Tetragonal HfNbRh6 from first principles

The starting structure is a guess, made by putting other elements into another crystal's structure, and relaxing or resizing it with learned potentials.

The geometry is from r2SCAN (our DFT code, 500 eV cutoff) under symmetry constraints. Values from the hybrid HSE06 (our DFT code) follow a separate relaxation.

Computing times, on virtual CPUs of a shared AMD EPYC server
Method | k-points | One run
r2SCAN (our DFT code) | 6×6×9 | 50 s on 1 CPU
r2SCAN+SOC (our DFT code) | 6×6×9 | 82 s on 2 CPUs
HSE06 (our DFT code) | 5×5×7 | 51 s on 4 CPUs
HISS+SOC (our DFT code) | 5×5×7 | 1.9 min on 12 CPUs
One run is the wall time to compute the 8-atom cell from scratch, at fixed geometry with those k-points, plus any analysis of its bands, orbitals and charges, which differs between methods.

The resistivity is only the part that phonons cause in a perfect, ordered crystal, by the Boltzmann equation with harmonic phonons and no thermal expansion. In tests, half of 74 compounds measured 1.1 to 2 times r2SCAN's value, or 1.2 to 2.1 times PBEsol's, in part from their defects. A quarter measured more, carbides often several times as much, and a few about a third less than was computed. Spin-orbit coupling is left out, and can matter with Hf: in tests with Ta, W, Re, Ir and Pt, leaving it out put the resistivity 4 to 36% low. The mean over directions is the inverse of the mean conductivity, and is near a polycrystal's value. HSE06 tends to make a metal's bands too wide and its moments too large, so a GGA is often nearer to measurement.

{"space_group": "P4/mmm (No. 123)", "abc_angstrom": [5.501, 5.501, 3.89], "angles": [90, 90, 90], "sites": [["Nb", "1c", 0.5, 0.5, 0], ["Rh", "2f", 0, 0.5, 0], ["Rh", "4k", 0.2538, 0.2538, 0.5], ["Hf", "1a", 0, 0, 0]]}

Property | Method and value
Formation energy (eV/atom) | r2SCAN gives −0.689, HSE06 gives −0.827
Volume per atom (Å³) | r2SCAN gives 14.72, HSE06 gives 14.53
Resistivity from phonons at 300 K (mean over directions), in μΩ cm | r2SCAN gives 9.4

It has no band gap in r2SCAN, and the states at the Fermi level are mainly Rh d. It has none in HSE06 or HISS+SOC either. BLYP in the program VASP disagrees on the volume per atom, giving 15.79 Å³.

At 0 K, r2SCAN finds no imaginary vibration in a supercell of 96 atoms.